Relaxed surfaces of SrCo2Nd2ThO8 (P4/mmm)

Miller indices refer to the conventional cell with roughly a = 4.0 Å, c = 12.4 Å. A slab's termination, or an adsorbate's site, needn't be the most stable one. Unless it was free, the lattice is the bulk crystal's, which may come from another functional.

A (001) slab (4 Co, 4 Nd, 16 O, 2 Sr and 2 Th atoms), relaxed in r2SCAN with the first 8 atoms held:
28
Lattice="5.563 0 0 0 5.6393 0 0 0 28.0434" pbc="T T F"
Nd 2.782 0 13.099
Nd 0 2.82 13.099
O 1.391 1.41 14.34
O 4.172 1.41 14.34
O 1.391 4.229 14.34
O 4.172 4.229 14.34
Th 0 0 15.735
Th 2.782 2.82 15.735
Co 2.782 2.82 7.837
O 3.959 1.62 8.14
O 1.604 4.019 8.14
Sr 2.782 0 9.528
Sr 0 2.82 9.537
O 1.394 1.412 11.147
O 4.169 4.227 11.147
Co 2.782 2.82 11.228
Co 0 0 11.262
O 4.188 1.398 11.345
O 1.375 4.241 11.345
O 1.397 1.417 17.041
O 4.166 4.222 17.041
O 4.169 1.414 17.235
O 1.394 4.225 17.235
Nd 2.782 0 18.383
Nd 0 2.82 18.386
O 1.172 1.192 19.882
O 4.391 4.447 19.882
Co 0 0 20.271

A (103) slab (16 Co, 16 Nd, 64 O, 8 Sr and 8 Th atoms), relaxed in r2SCAN:
112
Lattice="7.9214 0 0 -3.799 17.171 0 0 0 26.5868" pbc="T T F"
O 3.913 3.909 7.987
O -2.041 12.55 8.124
O 1.922 12.555 8.115
O -0.113 3.634 8.236
O 5.796 7.732 8.612
O 1.958 7.751 8.552
O -0.021 15.801 8.569
O 3.937 15.775 8.611
Co 3.815 7.483 8.737
Co -0.093 7.554 8.666
Nd -2.031 10.284 8.724
Nd 1.887 10.314 8.714
Sr 1.853 4.776 8.83
Sr 5.908 4.902 8.827
Co 3.885 2.391 8.874
Th -0.051 13.517 9.087
Th 3.919 13.508 9.067
O 2.161 2.049 9.239
O 5.619 1.996 9.256
Co -0.253 2.235 9.257
O 3.893 11.024 9.444
O -0.071 11.09 9.487
Nd -1.984 16.69 9.469
Nd 1.945 16.654 9.493
O 1.924 14.441 10.086
O -2.005 14.468 10.083
O -0.063 6.205 10.215
O 3.914 6.237 10.15
O -0.117 0.916 10.567
O 3.821 0.629 10.891
O -2.042 9.776 10.93
O 1.901 9.774 10.92
Nd 1.884 7.431 11.389
Nd 5.898 7.434 11.389
O 3.914 13.045 11.387
O -0.052 13.06 11.437
Co -0.105 4.735 11.479
O 1.962 4.736 11.471
O 5.764 4.736 11.487
Co 3.86 4.755 11.493
Sr 1.874 2.097 11.76
Sr 5.788 2.085 11.806
Th 3.89 10.703 11.931
Th -0.07 10.733 11.957
O -2.115 16.601 12.128
O 2.112 16.597 12.106
Co -0.001 16.606 12.228
Co 3.96 16.658 12.184
O 3.886 8.333 12.286
O -0.071 8.367 12.318
Nd -2.044 13.98 12.35
Nd 1.953 13.982 12.355
O -0.118 3.485 12.938
O -2.067 11.707 12.924
O 1.925 11.709 12.929
O 3.825 3.352 13.032
O 3.917 15.145 13.649
O -0.026 15.278 13.554
O 1.874 6.921 13.658
O 5.866 6.923 13.663
Nd 1.846 4.648 14.231
Nd 5.843 4.65 14.237
O -0.087 10.297 14.301
O 3.87 10.263 14.269
Co -0.161 1.972 14.403
Co 3.8 2.024 14.359
O 1.687 2.033 14.481
O 5.914 2.029 14.459
Th 3.869 7.897 14.629
Th -0.091 7.927 14.656
Sr -1.989 16.545 14.781
Sr 1.925 16.533 14.827
O 3.851 5.57 15.15
O -1.965 13.894 15.1
Co -0.061 13.875 15.094
O 1.837 13.894 15.116
Co 3.904 13.895 15.108
O -0.115 5.585 15.2
Nd -2.099 11.196 15.198
Nd 1.915 11.199 15.197
O 3.777 0.831 15.696
O 1.898 8.856 15.667
O 5.841 8.854 15.657
O 7.715 0.543 16.02
O -0.115 12.393 16.437
O 3.862 12.425 16.372
O 1.875 4.189 16.501
O 5.804 4.162 16.504
Nd 5.783 1.94 17.118
Nd 1.854 1.976 17.094
O 3.87 7.54 17.1
O -0.094 7.606 17.143
Co 4.052 16.395 17.33
O -1.82 16.634 17.331
O 1.638 16.581 17.347
Th -0.12 5.122 17.52
Th 3.85 5.113 17.5
Co -0.086 16.239 17.712
Co -0.016 11.147 17.85
Sr -2.109 13.728 17.759
Sr 1.946 13.854 17.756
Nd 1.912 8.316 17.873
Nd 5.83 8.346 17.862
Co 3.892 11.076 17.921
O 3.82 2.829 18.017
O -0.138 2.855 17.976
O -1.997 10.898 17.975
O 1.841 10.879 18.035
O 3.912 14.996 18.351
O 1.877 6.075 18.472
O 5.84 6.08 18.463
O -0.114 14.721 18.6

A (001) slab (4 Co, 4 Nd, 16 O, 2 Sr and 2 Th atoms, net moment 4.8 μB), relaxed in r2SCAN with the first 12 atoms held:
28
Lattice="5.563 0 0 0 5.6393 0 0 0 26.317" pbc="T T F"
Nd 2.782 0 11.372
Nd 0 2.82 11.372
O 1.391 1.41 12.614
O 4.172 1.41 12.614
O 1.391 4.229 12.614
O 4.172 4.229 12.614
Th 0 0 14.008
Th 2.782 2.82 14.008
O 1.391 1.41 15.403
O 4.172 1.41 15.403
O 1.391 4.229 15.403
O 4.172 4.229 15.403
Sr 2.782 0 7.951
Sr 0 2.82 7.951
Co 0 0 9.365
O 1.391 1.41 9.4
O 4.172 1.41 9.4
Co 2.782 2.82 9.365
O 1.391 4.229 9.4
O 4.172 4.229 9.4
Nd 2.782 0 16.713
Nd 0 2.82 16.713
O 1.382 1.4 18.342
O 4.181 1.4 18.342
O 1.382 4.239 18.342
O 4.181 4.239 18.342
Co 0 0 18.558
Co 2.782 2.82 18.569

A (102) slab (16 Co, 16 Nd, 64 O, 8 Sr and 8 Th atoms), relaxed in r2SCAN:
112
Lattice="7.9214 0 0 0.1078 14.7113 0 0 0 28.9692" pbc="T T F"
Sr 2.027 11.599 8.054
O 5.831 8.848 8.455
O 1.939 9.105 8.474
O 3.849 5.377 8.571
O 7.817 5.365 8.57
Co 7.761 8.926 8.648
O 5.824 2.032 8.708
O 1.857 2.063 8.735
Co 3.938 8.88 8.663
O 0.27 13.108 8.75
O 3.776 13.025 8.961
Nd 1.87 6.295 9.331
Nd 5.84 6.308 9.254
Th 3.857 3.109 9.498
Th 7.792 3.108 9.501
Nd 5.923 14.557 9.671
Nd 1.956 14.652 9.711
O 7.878 7.946 10.245
Co 7.828 11.976 10.209
O 1.872 4.292 10.292
O 5.821 4.291 10.266
O 3.82 7.923 10.303
O 3.877 0.938 10.391
O 7.76 0.933 10.408
Co 3.953 11.906 10.394
O 1.814 11.761 10.498
O 6.02 11.984 10.512
Sr 5.883 9.475 11.118
Sr 1.866 9.392 11.224
O 5.889 6.874 11.773
O 3.844 3.218 11.885
O 7.804 3.236 11.879
O 1.836 6.798 11.885
Co 3.867 6.883 11.911
Co 7.822 6.872 11.924
O 3.929 10.882 12.001
O 1.958 14.524 12.02
O 5.906 14.533 12.017
O 7.819 10.735 12.265
Nd 1.872 4.231 12.625
Nd 5.817 4.251 12.59
Th 3.834 0.961 12.812
Th 7.785 0.974 12.814
Nd 1.918 12.393 13.008
Nd 5.91 12.417 13.023
O 3.878 5.837 13.494
O 1.846 2.12 13.575
O 5.82 2.149 13.573
O 7.807 5.782 13.603
Co 3.885 9.741 13.702
O 3.909 13.438 13.713
O 7.888 13.462 13.703
O 2.016 9.711 13.787
O 5.754 9.733 13.765
Co 7.851 9.7 13.766
Sr 5.831 7.277 14.436
Sr 1.919 7.201 14.554
O 3.839 1.051 15.244
O 1.962 4.74 15.23
O 5.763 4.765 15.19
Co 7.827 4.766 15.235
O 7.783 1.043 15.257
Co 3.862 4.739 15.272
O 7.867 8.697 15.377
O 1.927 12.339 15.378
O 5.907 12.37 15.389
O 3.868 8.635 15.508
Nd 5.814 2.102 15.933
Nd 1.846 2.07 15.958
Th 7.891 13.519 16.148
Th 3.914 13.528 16.151
Nd 1.94 10.247 16.378
Nd 5.875 10.261 16.355
O 7.857 3.72 16.78
O 3.827 3.626 16.944
O 1.95 14.662 16.938
O 5.904 14.687 16.935
Co 3.875 7.61 17.083
Co 7.854 7.619 17.067
O 5.92 7.698 17.1
O 3.908 11.283 17.081
O 7.871 11.251 17.084
O 1.858 7.61 17.22
Sr 5.862 5.137 17.74
Sr 1.873 4.988 17.899
O 5.926 2.774 18.431
O 1.804 2.477 18.459
O 7.923 13.551 18.542
Co 3.82 2.595 18.586
Co 7.823 2.561 18.616
O 3.886 13.566 18.567
O 7.789 6.548 18.734
O 3.931 6.578 18.696
O 1.939 10.21 18.703
O 5.879 10.212 18.683
Nd 5.918 14.559 19.243
Nd 1.924 14.682 19.291
Th 3.896 11.408 19.475
Th 7.89 11.396 19.467
Nd 1.922 8.2 19.73
Nd 5.883 8.216 19.658
O 4.06 1.479 20.025
O 7.607 1.374 20.096
O 5.905 12.447 20.231
Co 3.826 5.616 20.334
O 1.932 12.469 20.26
Co 7.92 5.616 20.351
O 3.906 9.134 20.415
O 7.862 9.139 20.406
O 5.841 5.404 20.512
O 1.915 5.662 20.541
Sr 5.861 2.887 20.863

A (101) slab (12 Co, 12 Nd, 48 O, 6 Sr and 6 Th atoms), relaxed in r2SCAN:
84
Lattice="7.9214 0 0 -3.9068 13.0142 0 0 0 26.0887" pbc="T T F"
O -0.147 5.474 7.887
O 3.814 5.474 7.887
O -2.079 12.137 7.905
O 1.882 12.137 7.905
Co -0.019 12.155 7.998
Co 3.942 12.155 7.998
Nd 1.837 6.589 8.395
Nd 5.798 6.589 8.395
O 1.814 2.379 8.824
O 5.774 2.379 8.824
O -0.12 8.378 8.86
O 3.841 8.378 8.86
Th -0.164 3.574 9.307
Th 3.797 3.574 9.307
Sr -2.112 9.988 9.31
Sr 1.849 9.988 9.31
O 1.819 4.907 9.803
O 5.779 4.907 9.803
O -0.157 11.689 9.846
O 3.804 11.689 9.846
Nd 1.809 0.511 10.213
Nd 5.77 0.511 10.213
O -0.171 1.626 10.685
O 3.79 1.626 10.685
O -2.126 7.702 10.664
O 1.835 7.702 10.664
Co -0.157 7.797 10.673
Co 3.804 7.797 10.673
O -0.173 4.223 11.608
O 3.788 4.223 11.608
O -2.107 11.001 11.659
Co -0.127 11.013 11.659
O 1.853 11.001 11.659
Co 3.834 11.013 11.659
Nd 1.796 5.42 12.072
Nd 5.757 5.42 12.072
O 1.82 0.976 12.549
O 5.781 0.976 12.549
O -0.17 7.14 12.544
O 3.791 7.14 12.544
Th -0.162 2.289 13.044
Th 3.799 2.289 13.044
Sr -2.115 8.796 13.044
Sr 1.846 8.796 13.044
O 1.817 3.602 13.54
O 5.778 3.602 13.54
O -0.1 10.452 13.545
O 3.861 10.452 13.545
Nd -2.066 12.173 14.017
Nd 1.895 12.173 14.017
Co -0.142 6.579 14.43
O 1.838 6.591 14.43
Co 3.818 6.579 14.43
O 5.799 6.591 14.43
O 3.81 0.355 14.481
O 7.771 0.355 14.481
O -0.153 2.952 15.403
O 3.808 2.952 15.403
Co -0.113 9.795 15.416
Co 3.848 9.795 15.416
O -2.105 9.89 15.425
O 1.856 9.89 15.425
Nd 1.828 4.067 15.876
Nd 5.789 4.067 15.876
O -0.113 5.903 16.242
O 3.848 5.903 16.242
O -2.088 12.686 16.285
O 1.873 12.686 16.285
Th -0.16 1.004 16.782
Th 3.801 1.004 16.782
Sr -2.118 7.604 16.779
Sr 1.843 7.604 16.779
O -0.15 9.214 17.229
O 3.811 9.214 17.229
O 1.823 2.199 17.264
O 5.784 2.199 17.264
Nd -2.107 11.003 17.694
Nd 1.854 11.003 17.694
Co -0.251 5.437 18.09
Co 3.71 5.437 18.09
O 1.809 5.455 18.184
O 5.77 5.455 18.184
O -0.123 12.118 18.202
O 3.838 12.118 18.202
